Relaxed surfaces of Er5Ru19P12 (P-62m)

Miller indices refer to the conventional cell with roughly a = 12.5 Å, c = 4.0 Å. A slab's termination, or an adsorbate's site, needn't be the most stable one. Unless it was free, the lattice is the bulk crystal's, which may come from another functional.

A (22-41) slab with H2O added as an adsorbate (Er20H2OP48Ru76), relaxed in r2SCAN with the first 72 atoms held:
147
Lattice="14.7136 0 0 -0.9947 14.6799 0 0 0 24.3622" pbc="T T F"
P 13.518 9.605 6.608
P 8.669 14.137 6.608
P 11.697 4.152 6.686
Ru 7.173 4.78 6.678
Ru 4.284 7.48 6.678
P 3.352 11.951 6.686
Ru 2.015 2.156 6.76
P 8.724 6.625 6.847
P 6.02 9.152 6.847
Ru 10.151 1.856 6.954
Ru 1.165 10.254 6.954
Ru 7.656 0.468 7.08
Ru 13.822 5.055 7.066
Er 11.604 7.17 7.086
Ru -0.051 7.67 7.08
Er 6.37 12.062 7.086
Ru 4.109 14.132 7.066
Ru 12.903 2.335 7.162
Ru 13.703 11.846 7.226
Ru 1.457 13.031 7.162
Ru 10.893 14.473 7.226
Er 5.084 2.615 7.434
Er 2.265 5.249 7.434
P 8.116 2.839 7.536
P 5.216 5.582 7.549
P 2.284 8.29 7.536
Ru 8.77 9.384 7.513
Ru 11.393 10.198 7.519
Ru 9.404 12.056 7.519
Er 0.169 0.181 7.63
Ru 9.743 4.698 7.606
Ru 4.029 10.038 7.606
P 3.091 0.488 7.808
P 0.278 3.117 7.808
Ru 6.8 7.276 7.853
P 11.739 12.562 8.135
P 13.787 6.527 8.85
P 5.58 14.197 8.85
P 11.681 1.54 8.875
P 0.747 11.758 8.875
Ru 12.171 4.29 9.128
Ru 9.305 7.042 9.06
Ru 6.396 9.76 9.06
Ru 3.458 12.433 9.128
P 10.821 8.878 9.231
P 8.126 11.397 9.231
Ru 7.184 1.754 9.427
Ru 9.799 2.731 9.442
Ru 4.241 4.538 9.395
Ru 1.264 7.286 9.427
Er 13.719 9.432 9.395
Ru 2.063 9.961 9.442
Er 8.483 14.325 9.395
Ru 4.659 0.542 9.552
Ru 0.226 4.685 9.552
Ru 13.857 2.102 9.698
Er 7.222 4.841 9.72
Er 4.341 7.533 9.72
Ru 1.16 13.967 9.698
Ru 10.814 11.572 9.929
Ru 13.521 12.483 9.926
Ru 11.54 14.334 9.926
Er 2.221 2.376 9.965
P 10.264 5.117 10.016
Ru 11.919 6.986 10.036
P 7.327 7.84 10.036
P 4.411 10.587 10.016
Ru 6.164 12.364 10.036
P 5.206 2.67 10.294
P 2.312 5.375 10.294
Ru 8.9 9.524 10.3
P 0.17 0.181 10.592
P 8.706 1.819 11.272
P 1.229 8.81 11.273
P 2.875 14.003 11.333
P 13.786 3.811 11.351
Ru 11.379 9.296 11.516
Ru 8.504 11.979 11.518
Ru 6.592 0.025 11.562
Ru -0.42 6.588 11.55
P 12.908 11.161 11.662
P 10.26 13.631 11.66
Er 11.581 1.897 11.839
Ru 6.335 6.775 11.815
Ru 9.325 4.04 11.885
Ru 11.938 5.002 11.909
Ru 3.405 9.578 11.884
Er 1.107 11.686 11.852
Ru 4.184 12.246 11.914
Ru 6.76 2.817 12
Ru 2.352 6.938 12.001
Ru 4.307 1.524 12.148
Ru 1.216 4.413 12.16
Er 9.309 7.091 12.185
Er 6.446 9.764 12.186
Ru 1.912 0.052 12.347
Ru -0.07 1.911 12.383
Er 4.355 4.654 12.426
P 12.366 7.391 12.43
Ru 14.006 9.243 12.399
P 6.536 12.832 12.434
Ru 12.917 13.829 12.39
Ru 8.271 14.596 12.396
P 9.364 10.018 12.535
P 7.348 4.96 12.765
P 4.454 7.663 12.761
Ru 10.982 11.748 12.758
P 2.259 2.414 12.958
P 10.87 4.047 13.713
P 3.303 11.105 13.718
P 6.135 1.594 13.883
Ru 8.675 2.291 13.868
P 1.19 6.196 13.886
Ru 1.706 8.833 13.865
Ru 13.486 11.581 13.954
Ru 10.626 14.226 13.953
P 13.354 1.227 14.126
P 0.336 13.457 14.149
Er 3.171 14.021 14.215
Er 13.779 4.121 14.322
Ru 11.569 6.301 14.305
Ru 13.941 7.351 14.263
Ru 5.5 11.957 14.314
Ru 6.395 14.386 14.272
Ru 8.926 5.029 14.444
Ru 4.422 9.234 14.444
Ru 6.453 3.827 14.544
Ru 3.382 6.692 14.538
Ru 8.53 9.123 14.5
Er 11.465 9.352 14.475
Er 8.549 12.06 14.477
Ru 4.035 2.337 14.615
Ru 2.154 4.149 14.597
P 9.625 0.429 14.674
Ru 1.411 1.364 14.712
Er 6.45 6.897 14.698
P -0.213 9.648 14.672
Ru 11.351 2.124 14.793
Ru 1.369 11.511 14.803
P 9.555 7.157 15.033
P 6.498 10.01 15.037
P 11.532 12.339 14.984
Ru 13.134 14.07 15.135
P 4.404 4.701 15.223
H 0.366 3.586 16.615
O 14.118 3.783 16.622
H 13.679 2.969 16.911

A (22-41) slab with NH3 added as an adsorbate (Er20H3NP48Ru76), relaxed in r2SCAN with the first 72 atoms held:
148
Lattice="14.7136 0 0 -0.9947 14.6799 0 0 0 24.3622" pbc="T T F"
P 13.518 9.605 6.608
P 8.669 14.137 6.608
P 11.697 4.152 6.686
Ru 7.173 4.78 6.678
Ru 4.284 7.48 6.678
P 3.352 11.951 6.686
Ru 2.015 2.156 6.76
P 8.724 6.625 6.847
P 6.02 9.152 6.847
Ru 10.151 1.856 6.954
Ru 1.165 10.254 6.954
Ru 7.656 0.468 7.08
Ru 13.822 5.055 7.066
Er 11.604 7.17 7.086
Ru -0.051 7.67 7.08
Er 6.37 12.062 7.086
Ru 4.109 14.132 7.066
Ru 12.903 2.335 7.162
Ru 13.703 11.846 7.226
Ru 1.457 13.031 7.162
Ru 10.893 14.473 7.226
Er 5.084 2.615 7.434
Er 2.265 5.249 7.434
P 8.116 2.839 7.536
P 5.216 5.582 7.549
P 2.284 8.29 7.536
Ru 8.77 9.384 7.513
Ru 11.393 10.198 7.519
Ru 9.404 12.056 7.519
Er 0.169 0.181 7.63
Ru 9.743 4.698 7.606
Ru 4.029 10.038 7.606
P 3.091 0.488 7.808
P 0.278 3.117 7.808
Ru 6.8 7.276 7.853
P 11.739 12.562 8.135
P 13.787 6.527 8.85
P 5.58 14.197 8.85
P 11.681 1.54 8.875
P 0.747 11.758 8.875
Ru 12.171 4.29 9.128
Ru 9.305 7.042 9.06
Ru 6.396 9.76 9.06
Ru 3.458 12.433 9.128
P 10.821 8.878 9.231
P 8.126 11.397 9.231
Ru 7.184 1.754 9.427
Ru 9.799 2.731 9.442
Ru 4.241 4.538 9.395
Ru 1.264 7.286 9.427
Er 13.719 9.432 9.395
Ru 2.063 9.961 9.442
Er 8.483 14.325 9.395
Ru 4.659 0.542 9.552
Ru 0.226 4.685 9.552
Ru 13.857 2.102 9.698
Er 7.222 4.841 9.72
Er 4.341 7.533 9.72
Ru 1.16 13.967 9.698
Ru 10.814 11.572 9.929
Ru 13.521 12.483 9.926
Ru 11.54 14.334 9.926
Er 2.221 2.376 9.965
P 10.264 5.117 10.016
Ru 11.919 6.986 10.036
P 7.327 7.84 10.036
P 4.411 10.587 10.016
Ru 6.164 12.364 10.036
P 5.206 2.67 10.294
P 2.312 5.375 10.294
Ru 8.9 9.524 10.3
P 0.17 0.181 10.592
P 8.708 1.822 11.272
P 13.777 3.813 11.333
P 1.227 8.81 11.272
P 2.87 14.013 11.352
Ru 11.377 9.295 11.518
Ru 8.506 11.981 11.516
Ru 6.6 0.028 11.551
Ru -0.42 6.58 11.561
P 12.906 11.159 11.661
P 10.264 13.633 11.662
Ru 6.331 6.777 11.816
Er 1.108 11.685 11.843
Er 11.583 1.895 11.85
Ru 9.326 4.044 11.884
Ru 11.936 5.002 11.915
Ru 3.401 9.578 11.885
Ru 4.183 12.253 11.913
Ru 6.764 2.815 12.001
Ru 2.353 6.936 12.001
Ru 1.227 4.402 12.147
Ru 4.321 1.515 12.159
Er 9.306 7.091 12.186
Er 6.446 9.765 12.186
Ru 1.909 0.061 12.374
Ru -0.08 1.91 12.352
Er 4.348 4.657 12.43
P 12.361 7.388 12.434
Ru 14.004 9.24 12.396
P 6.539 12.838 12.425
Ru 12.921 13.824 12.39
Ru 8.277 14.599 12.397
P 9.362 10.018 12.536
P 7.344 4.96 12.763
P 4.452 7.667 12.765
Ru 10.979 11.75 12.759
P 2.253 2.419 12.95
P 10.856 4.046 13.718
P 3.303 11.119 13.712
P 6.108 1.601 13.885
Ru 8.695 2.297 13.866
P 1.178 6.225 13.884
Ru 1.7 8.814 13.867
Ru 13.477 11.568 13.952
Ru 10.639 14.237 13.955
P 13.395 1.242 14.146
P 0.327 13.421 14.133
Er 13.774 4.111 14.214
Ru 11.559 6.296 14.314
Ru 13.923 7.353 14.271
Ru 5.508 11.966 14.305
Er 3.165 14.032 14.347
Ru 6.395 14.4 14.263
Ru 8.914 5.034 14.445
Ru 4.416 9.247 14.444
Ru 6.446 3.824 14.539
Ru 3.382 6.696 14.543
Ru 8.526 9.126 14.501
Er 11.457 9.344 14.475
Er 8.553 12.068 14.473
Ru 3.992 2.412 14.591
Ru 2.067 4.177 14.611
P 9.637 0.437 14.674
Ru 1.292 1.48 14.708
Er 6.445 6.9 14.697
P -0.222 9.635 14.673
Ru 11.387 2.144 14.805
Ru 1.354 11.471 14.791
P 9.548 7.158 15.038
P 6.496 10.019 15.038
P 11.532 12.341 14.984
Ru 13.147 14.059 15.136
P 4.392 4.707 15.224
N 3.328 14.044 16.783
H 4.946 0.101 17.1
H 3.691 13.164 17.139
H 2.425 14.201 17.222

A (22-41) slab with NH3 added as an adsorbate (Er20H3NP48Ru76), relaxed in r2SCAN with the first 72 atoms held:
148
Lattice="14.7136 0 0 -0.9947 14.6799 0 0 0 24.3622" pbc="T T F"
P 13.518 9.605 6.608
P 8.669 14.137 6.608
P 11.697 4.152 6.686
Ru 7.173 4.78 6.678
Ru 4.284 7.48 6.678
P 3.352 11.951 6.686
Ru 2.015 2.156 6.76
P 8.724 6.625 6.847
P 6.02 9.152 6.847
Ru 10.151 1.856 6.954
Ru 1.165 10.254 6.954
Ru 7.656 0.468 7.08
Ru 13.822 5.055 7.066
Er 11.604 7.17 7.086
Ru -0.051 7.67 7.08
Er 6.37 12.062 7.086
Ru 4.109 14.132 7.066
Ru 12.903 2.335 7.162
Ru 13.703 11.846 7.226
Ru 1.457 13.031 7.162
Ru 10.893 14.473 7.226
Er 5.084 2.615 7.434
Er 2.265 5.249 7.434
P 8.116 2.839 7.536
P 5.216 5.582 7.549
P 2.284 8.29 7.536
Ru 8.77 9.384 7.513
Ru 11.393 10.198 7.519
Ru 9.404 12.056 7.519
Er 0.169 0.181 7.63
Ru 9.743 4.698 7.606
Ru 4.029 10.038 7.606
P 3.091 0.488 7.808
P 0.278 3.117 7.808
Ru 6.8 7.276 7.853
P 11.739 12.562 8.135
P 13.787 6.527 8.85
P 5.58 14.197 8.85
P 11.681 1.54 8.875
P 0.747 11.758 8.875
Ru 12.171 4.29 9.128
Ru 9.305 7.042 9.06
Ru 6.396 9.76 9.06
Ru 3.458 12.433 9.128
P 10.821 8.878 9.231
P 8.126 11.397 9.231
Ru 7.184 1.754 9.427
Ru 9.799 2.731 9.442
Ru 4.241 4.538 9.395
Ru 1.264 7.286 9.427
Er 13.719 9.432 9.395
Ru 2.063 9.961 9.442
Er 8.483 14.325 9.395
Ru 4.659 0.542 9.552
Ru 0.226 4.685 9.552
Ru 13.857 2.102 9.698
Er 7.222 4.841 9.72
Er 4.341 7.533 9.72
Ru 1.16 13.967 9.698
Ru 10.814 11.572 9.929
Ru 13.521 12.483 9.926
Ru 11.54 14.334 9.926
Er 2.221 2.376 9.965
P 10.264 5.117 10.016
Ru 11.919 6.986 10.036
P 7.327 7.84 10.036
P 4.411 10.587 10.016
Ru 6.164 12.364 10.036
P 5.206 2.67 10.294
P 2.312 5.375 10.294
Ru 8.9 9.524 10.3
P 0.17 0.181 10.592
P 8.711 1.822 11.272
P 13.786 3.807 11.335
P 1.229 8.815 11.272
P 2.868 14.011 11.334
Ru 11.378 9.293 11.515
Ru 8.502 11.981 11.515
Ru 6.59 0.029 11.563
Ru -0.417 6.578 11.562
P 12.905 11.157 11.66
P 10.258 13.63 11.661
Ru 6.335 6.779 11.814
Er 11.59 1.886 11.859
Ru 9.334 4.043 11.884
Ru 11.945 4.998 11.917
Ru 3.402 9.586 11.884
Er 1.097 11.691 11.859
Ru 4.18 12.255 11.917
Ru 6.766 2.817 12.003
Ru 2.352 6.941 12.003
Ru 4.303 1.532 12.152
Ru 1.237 4.396 12.152
Er 9.311 7.092 12.184
Er 6.446 9.769 12.184
Ru 1.903 0.058 12.351
Ru -0.071 1.902 12.355
Er 4.358 4.665 12.441
P 12.368 7.389 12.434
Ru 14.008 9.24 12.397
P 6.535 12.839 12.434
Ru 12.917 13.822 12.391
Ru 8.271 14.6 12.397
P 9.362 10.017 12.533
P 7.357 4.966 12.756
P 4.457 7.676 12.756
Ru 10.977 11.746 12.752
P 2.241 2.399 13.017
P 10.87 4.04 13.722
P 3.295 11.118 13.722
P 6.135 1.609 13.889
Ru 8.699 2.302 13.87
P 1.191 6.228 13.89
Ru 1.709 8.837 13.87
Ru 13.475 11.57 13.951
Ru 10.631 14.227 13.951
P 13.427 1.226 14.159
Er 13.797 4.109 14.196
P 0.318 13.484 14.16
Er 3.168 14.043 14.195
Ru 11.573 6.297 14.312
Ru 13.938 7.358 14.273
Ru 5.5 11.973 14.313
Ru 6.399 14.403 14.274
Ru 8.93 5.038 14.441
Ru 4.423 9.25 14.441
Ru 6.467 3.842 14.54
Ru 3.395 6.712 14.54
Ru 8.529 9.127 14.499
Er 11.466 9.349 14.472
Er 8.552 12.071 14.472
Ru 4.05 2.416 14.604
Ru 2.138 4.202 14.606
P 9.644 0.442 14.671
Er 6.458 6.91 14.69
P -0.211 9.653 14.671
Ru 1.306 1.387 14.769
Ru 11.412 2.132 14.802
Ru 1.356 11.532 14.802
P 9.562 7.163 15.032
P 6.5 10.024 15.032
P 11.507 12.313 14.984
P 4.423 4.733 15.241
Ru 13.097 14.014 15.156
N 1.431 1.502 16.976
H 2.086 2.24 17.211
H 1.764 0.635 17.381
H 0.537 1.718 17.403

A (22-41) slab with NH3 added as an adsorbate (Er20H3NP48Ru76), relaxed in r2SCAN with the first 72 atoms held:
148
Lattice="14.7136 0 0 -0.9947 14.6799 0 0 0 24.3622" pbc="T T F"
P 4.393 4.7 6.658
Ru 13.161 14.083 6.73
P 9.55 7.183 6.861
P 6.521 10.014 6.861
P 11.552 12.361 6.879
P 9.649 0.471 7.14
Ru 1.344 1.438 7.144
Ru 11.398 2.17 7.056
P -0.182 9.659 7.14
Ru 1.395 11.518 7.056
Ru 4.013 2.366 7.239
Ru 2.09 4.164 7.239
Er 6.45 6.901 7.183
Ru 6.447 3.828 7.331
Ru 3.384 6.691 7.331
Ru 8.909 5.056 7.442
Ru 4.442 9.231 7.442
Ru 8.559 9.159 7.43
Er 11.475 9.373 7.383
Er 8.576 12.082 7.383
Ru 11.556 6.296 7.562
Ru 13.952 7.352 7.564
Ru 5.5 11.955 7.562
Ru 6.392 14.417 7.564
P 13.395 1.257 7.722
Er 13.774 4.133 7.657
P 0.348 13.449 7.722
Er 3.193 14.022 7.657
Ru 13.507 11.593 7.9
Ru 10.654 14.26 7.9
P 6.112 1.604 7.981
Ru 8.689 2.326 7.965
P 1.188 6.206 7.981
Ru 1.733 8.827 7.965
P 10.845 4.055 8.162
P 3.313 11.095 8.162
P 2.269 2.428 8.888
P 7.327 4.939 9.128
P 4.432 7.644 9.128
Ru 11.021 11.793 9.122
P 12.385 7.386 9.406
Ru 14.04 9.255 9.386
P 9.448 10.109 9.386
P 6.532 12.856 9.406
Ru 8.285 14.634 9.386
Ru 1.923 0.072 9.496
Ru -0.058 1.924 9.496
Er 4.341 4.646 9.457
Ru 12.935 13.841 9.493
Ru 4.276 1.557 9.724
Ru 1.264 4.371 9.724
Er 9.343 7.11 9.702
Er 6.462 9.802 9.702
Ru 6.779 2.811 9.87
Ru 2.346 6.954 9.87
Er 11.598 1.914 10.027
Ru 9.305 4.023 9.995
Ru 11.919 5.001 9.98
Ru 6.362 6.808 10.027
Ru 3.385 9.556 9.995
Er 1.126 11.701 10.027
Ru 4.183 12.23 9.98
P 12.942 11.147 10.191
P 10.246 13.666 10.191
Ru 6.573 0.023 10.294
Ru -0.422 6.559 10.294
Ru 11.426 9.311 10.362
Ru 8.517 12.029 10.362
P 13.792 3.831 10.52
P 2.89 14.02 10.52
P 8.701 1.792 10.592
P 1.199 8.802 10.592
P 0.183 0.196 11.278
P 5.209 2.687 11.576
P 2.329 5.379 11.575
Ru 8.926 9.552 11.608
Ru 11.933 6.987 11.848
P 7.331 7.844 11.825
Ru 6.164 12.38 11.85
Er 2.252 2.408 11.93
P 10.268 5.109 11.867
P 4.4 10.592 11.866
Ru 10.818 11.577 11.933
Ru 13.534 12.487 11.928
Ru 11.546 14.347 11.928
Ru 13.912 2.115 12.156
Er 7.274 4.809 12.216
Er 4.306 7.582 12.217
Ru 1.17 14.02 12.155
Ru 4.667 0.549 12.314
Ru 0.233 4.693 12.316
Ru 7.203 1.735 12.432
Ru 9.818 2.714 12.386
Ru 4.317 4.621 12.439
Ru 1.244 7.304 12.433
Ru 2.047 9.978 12.387
Er 13.725 9.481 12.47
Er 8.532 14.334 12.47
P 10.846 8.871 12.634
P 8.116 11.419 12.636
Ru 12.205 4.253 12.775
Ru 9.326 7.071 12.806
Ru 6.419 9.781 12.799
Ru 3.419 12.466 12.778
P 11.716 1.561 12.98
P 13.798 6.535 13.036
P 0.765 11.793 12.981
P 5.586 14.209 13.039
P 11.741 12.568 13.72
Ru 6.817 7.296 14.016
P 3.07 0.542 14.064
P 0.331 3.106 14.071
Er 0.191 0.202 14.231
P 8.128 2.832 14.331
Ru 9.761 4.692 14.253
P 5.237 5.605 14.335
P 2.276 8.302 14.332
Ru 4.023 10.058 14.255
Ru 11.393 10.202 14.349
Ru 9.408 12.063 14.349
Er 5.066 2.638 14.424
Er 2.294 5.235 14.422
Ru 8.766 9.409 14.376
Ru 13.7 11.873 14.633
Ru 10.92 14.477 14.635
Ru 12.942 2.333 14.701
Ru 1.451 13.069 14.701
Ru 7.671 0.481 14.797
Ru 13.852 5.047 14.81
Er 11.623 7.171 14.786
Ru -0.041 7.684 14.798
Er 6.366 12.082 14.786
Ru 4.092 14.169 14.812
Ru 10.178 1.855 14.889
Ru 1.159 10.28 14.887
P 8.74 6.618 15.01
P 6.019 9.172 15.007
Ru 2.073 2.219 15.228
P 11.724 4.149 15.178
Ru 7.193 4.785 15.19
Ru 4.288 7.503 15.191
P 3.348 11.98 15.179
P 13.524 9.624 15.254
P 8.688 14.147 15.255
N 2.113 2.484 17.441
H 1.187 2.752 17.755
H 2.769 3.169 17.799
H 2.335 1.594 17.875
